Relaxed point defects in Ag3SnSe4 (I-42m)

Each is one defect in a periodic cell, named by the atoms that it adds and removes. Nearby atoms may have rearranged, and its site needn't be the most stable one. Unless it was free, the lattice is the bulk crystal's, which may come from another functional.

One Ag vacancy (Ag17Se24Sn6), relaxed in r2SCAN+rVV10:
47
Lattice="2.9842 -8.9527 -5.9962 2.9842 8.9527 -5.9962 11.9369 23.8738 0" pbc="T T T"
Ag 17.801 23.971 -11.848
Se 13.481 16.395 -10.506
Se 7.333 4.207 -10.315
Ag 8.835 5.935 -9.115
Ag 15.071 23.926 -9.067
Ag 8.909 11.968 -9.019
Ag 11.95 14.914 -8.988
Ag 14.95 17.917 -8.963
Se 7.184 1.591 -7.654
Se 4.73 4.375 -7.654
Se 7.439 7.443 -7.478
Se 10.458 10.49 -7.5
Se 13.463 13.419 -7.458
Se 10.476 16.452 -7.472
Se 13.412 19.399 -7.471
Se 13.44 25.321 -7.522
Se 4.454 -1.513 -7.428
Se 7.398 13.403 -7.438
Ag 8.829 2.904 -6.132
Ag 3.077 3.066 -6.144
Sn 5.968 0.044 -6.045
Sn 5.919 5.938 -6.035
Ag 8.961 8.958 -5.99
Sn 11.958 11.941 -6.001
Ag 8.955 14.922 -5.975
Sn 11.946 23.853 -6.025
Ag 3.069 -3.103 -5.858
Sn 5.91 11.948 -5.919
Sn 11.97 17.895 -5.948
Se 10.426 19.421 -4.565
Se 13.443 28.336 -4.552
Se 4.45 1.478 -4.527
Se 7.444 4.501 -4.528
Se 4.501 7.447 -4.498
Se 7.431 10.442 -4.485
Se 10.515 13.426 -4.488
Se 7.402 16.455 -4.515
Se 13.373 22.35 -4.502
Se 13.534 16.693 -4.342
Ag 2.953 -0.026 -3.012
Ag 2.963 5.977 -2.994
Ag 8.942 11.958 -2.996
Ag 8.971 17.913 -3.006
Ag 5.895 9.022 -2.889
Ag 11.959 20.767 -2.912
Se 7.425 13.479 -1.521
Se 1.506 1.48 -1.449
